Relaxed point defects in Bi3Sb2Br15 (Cmc21)

Each is one defect in a periodic cell, named by the atoms that it adds and removes. Nearby atoms may have rearranged, and its site needn't be the most stable one. Unless it was free, the lattice is the bulk crystal's, which may come from another functional.

Pb in place of one Bi atom (Bi11Br60PbSb8, charge -1), relaxed in r2SCAN+rVV10:
80
Lattice="0 12.8558 0 10.1885 6.4279 -9.6216 -10.1885 6.4279 -9.6216" pbc="T T T"
Br 0.005 23.873 -18.712
Br 0.004 20.267 -16.973
Br -2.169 13.842 -16.915
Br 2.168 13.843 -16.914
Pb -0.008 15.883 -16.426
Bi -2.031 22.213 -16.349
Bi 2.043 22.212 -16.35
Br -4.112 11.036 -15.246
Br 4.125 11.035 -15.247
Br 0.004 11.106 -15.24
Br -2.228 17.509 -15.164
Br 2.227 17.508 -15.166
Br -4.115 14.641 -13.899
Br 4.108 14.643 -13.901
Br -2.016 21.109 -13.912
Br 2.021 21.108 -13.912
Br -0.005 14.801 -13.754
Br -6.054 11.829 -12.155
Br -2.049 11.838 -12.158
Br 2.051 11.838 -12.156
Br 6.055 11.829 -12.157
Br 0.001 18.285 -12.168
Br -4.123 18.224 -12.103
Br 4.119 18.225 -12.103
Bi -1.998 16.306 -11.572
Bi 1.99 16.305 -11.571
Bi -8.147 9.949 -11.519
Bi -0.004 9.914 -11.545
Bi 8.137 9.949 -11.521
Sb -4.055 9.978 -11.45
Sb 4.047 9.975 -11.448
Sb -6.109 16.386 -11.441
Sb 6.102 16.388 -11.439
Br -6.058 8.244 -10.452
Br 6.056 8.241 -10.451
Br -2.071 8.225 -10.416
Br 2.072 8.224 -10.415
Br -8.12 14.653 -10.38
Br -4.113 14.66 -10.425
Br 4.114 14.66 -10.427
Br 8.119 14.655 -10.379
Br -0.001 14.635 -10.298
Br 0.006 11.014 -9.094
Br -8.099 11.075 -9.105
Br -4.04 11.057 -9.135
Br 4.05 11.055 -9.134
Br 8.107 11.076 -9.106
Br -2.019 17.447 -9.115
Br 2.029 17.446 -9.114
Br -6.122 17.473 -9.121
Br 6.128 17.475 -9.12
Br 0 7.4 -7.367
Br -4.076 7.428 -7.322
Br 4.077 7.428 -7.319
Br -6.057 13.897 -7.321
Br -2.05 13.89 -7.321
Br 2.061 13.89 -7.319
Br 6.063 13.898 -7.319
Bi 0.007 15.835 -6.778
Bi -2.061 9.323 -6.691
Bi 2.049 9.324 -6.689
Sb -6.182 9.292 -6.608
Sb 6.17 9.289 -6.606
Sb -4.046 15.753 -6.639
Sb 4.059 15.755 -6.636
Br -2.07 4.635 -5.595
Br 2.079 4.634 -5.592
Br -4.058 11.05 -5.618
Br 4.061 11.045 -5.616
Br 0.002 11.078 -5.587
Br -2.01 8.226 -4.251
Br 1.997 8.223 -4.251
Br -4.058 14.662 -4.321
Br 0.001 14.727 -4.302
Br 4.06 14.663 -4.319
Br -0.002 5.443 -2.537
Br -2.056 11.82 -2.507
Br 2.056 11.819 -2.51
Bi -0.003 9.896 -1.928
Br 0 1.799 -0.77

Pb in place of one Bi atom (Bi11Br60PbSb8, charge +1), loosely relaxed in r2SCAN+rVV10:
80
Lattice="0 12.8558 0 10.1885 6.4279 -9.6216 -10.1885 6.4279 -9.6216" pbc="T T T"
Br 0.026 23.79 -18.642
Pb 0.126 16.286 -17.09
Br -0.001 20.154 -16.952
Br 2.049 13.988 -16.889
Br -1.694 13.862 -16.373
Bi -2.02 22.118 -16.302
Bi 2.082 22.068 -16.293
Br 0.059 10.921 -15.158
Br -4.07 11.014 -15.248
Br 4.102 10.952 -15.212
Br 2.083 17.41 -15.085
Br -2.219 17.489 -15.127
Br -0.662 14.27 -14.121
Br 4.035 14.642 -13.867
Br -2.066 21.034 -13.869
Br 2.074 20.981 -13.861
Br -4.28 14.71 -13.847
Br -0.033 18.362 -12.29
Br -5.985 11.805 -12.183
Br 5.99 11.812 -12.172
Br -2.085 11.683 -12.11
Br 2.112 11.663 -12.148
Br 4.263 18.444 -12.082
Br -4.214 18.404 -12.048
Bi -2.186 16.57 -11.693
Bi 2.229 16.61 -11.719
Br 0.068 14.481 -11.551
Bi 0.009 9.773 -11.496
Sb -4.043 9.871 -11.379
Sb 4.083 9.882 -11.394
Sb 6.224 16.413 -11.384
Sb -6.173 16.378 -11.336
Br 4.102 14.774 -10.457
Br -6.181 8.239 -10.42
Br -8.051 14.62 -10.352
Br 8.067 14.649 -10.362
Br -4.101 14.718 -10.432
Br -2.076 8.15 -10.325
Br 2.081 8.157 -10.334
Br 6.237 8.257 -10.337
Br -7.983 11.204 -9.171
Br 8.043 11.218 -9.154
Br -1.886 17.362 -9.159
Br 1.893 17.401 -9.18
Br -4.044 11.007 -9.089
Br 0.02 10.984 -9.096
Br 4.063 11.037 -9.119
Br 6.186 17.514 -9.074
Br -6.15 17.483 -9.039
Br 2.027 13.922 -7.368
Br -4.159 7.429 -7.265
Br -0.01 7.379 -7.314
Br 4.052 7.464 -7.287
Br -5.966 13.804 -7.271
Br -1.978 13.904 -7.344
Br 6.012 13.882 -7.324
Bi 1.949 9.276 -6.731
Sb -6.179 9.299 -6.57
Bi -2.112 9.349 -6.642
Sb -4.033 15.712 -6.609
Bi 0.019 15.828 -6.626
Sb 4.071 15.764 -6.647
Sb 6.036 9.466 -6.483
Br -2.077 4.657 -5.576
Br 2.104 4.67 -5.572
Br -0.038 11.084 -5.59
Br 4.119 11.107 -5.641
Br -4.054 11.058 -5.546
Br -3.963 14.655 -4.275
Br 4.023 14.682 -4.317
Br -2.036 8.23 -4.215
Br 1.994 8.295 -4.233
Br 0.034 14.728 -4.163
Br 0.024 5.506 -2.549
Br 2.002 11.835 -2.458
Br -1.958 11.844 -2.448
Bi -2.067 3.6 -1.951
Bi 2.096 3.583 -2.007
Bi 0.026 9.892 -1.895
Br -0.005 1.929 -0.662

Pb in place of one Bi atom (Bi11Br60PbSb8, atomic moments summing to 0.8 μB), relaxed in r2SCAN+rVV10:
80
Lattice="0 12.8558 0 10.1885 6.4279 -9.6216 -10.1885 6.4279 -9.6216" pbc="T T T"
Br 0.047 23.838 -18.669
Br -0.003 20.217 -16.957
Br 2.073 13.902 -16.889
Pb 0.011 16.099 -16.866
Br -2.01 13.888 -16.628
Bi 2.06 22.141 -16.323
Bi -2.025 22.172 -16.319
Br -4.104 11.024 -15.234
Br 0.035 11.014 -15.199
Br 4.119 10.986 -15.23
Br -2.24 17.525 -15.192
Br 2.111 17.405 -15.103
Br -0.486 14.479 -14.015
Br 4.047 14.62 -13.873
Br -4.257 14.718 -13.879
Br 2.041 21.036 -13.891
Br -2.039 21.072 -13.886
Br -0.038 18.261 -12.289
Br 2.097 11.745 -12.169
Br -6.036 11.807 -12.157
Br 6.022 11.819 -12.162
Br -2.073 11.766 -12.137
Br -4.123 18.261 -12.075
Br 4.231 18.362 -12.097
Bi -2.036 16.334 -11.666
Bi 2.169 16.485 -11.607
Bi 0.002 9.851 -11.527
Bi -8.115 9.969 -11.548
Sb -4.039 9.921 -11.41
Sb 4.066 9.924 -11.425
Sb -6.089 16.378 -11.39
Sb 6.215 16.431 -11.401
Br 0.115 14.554 -10.809
Br -6.11 8.226 -10.429
Br -2.07 8.184 -10.375
Br 2.067 8.191 -10.386
Br 6.167 8.256 -10.38
Br -8.072 14.634 -10.356
Br -4.1 14.648 -10.433
Br 4.136 14.742 -10.418
Br 8.11 14.667 -10.358
Br -1.898 17.335 -9.153
Br -4.038 11.024 -9.105
Br 0.016 11.008 -9.103
Br 4.046 11.047 -9.134
Br -8.039 11.122 -9.111
Br 8.078 11.165 -9.146
Br -6.095 17.461 -9.074
Br 1.985 17.494 -9.148
Br 6.195 17.525 -9.085
Br 2.01 13.945 -7.387
Br -4.124 7.426 -7.284
Br -0.022 7.398 -7.337
Br 4.055 7.455 -7.315
Br -6.014 13.841 -7.284
Br -1.992 13.902 -7.339
Br 6.033 13.901 -7.311
Bi -2.107 9.34 -6.652
Bi 1.984 9.305 -6.711
Bi -0.005 15.866 -6.699
Sb -6.211 9.277 -6.575
Sb 6.079 9.41 -6.559
Sb -4.042 15.722 -6.625
Sb 4.058 15.771 -6.641
Br -2.095 4.658 -5.578
Br 2.091 4.672 -5.589
Br -4.081 11.046 -5.568
Br -0.024 11.085 -5.586
Br 4.068 11.092 -5.644
Br -3.997 14.653 -4.295
Br 4.012 14.67 -4.327
Br -2.033 8.233 -4.22
Br 1.989 8.263 -4.243
Br 0.017 14.755 -4.225
Br 0.024 5.471 -2.539
Br -1.972 11.84 -2.47
Br 2.057 11.827 -2.474
Bi -2.053 3.559 -1.941
Bi 0.062 9.891 -1.9
Br -0.018 1.865 -0.687
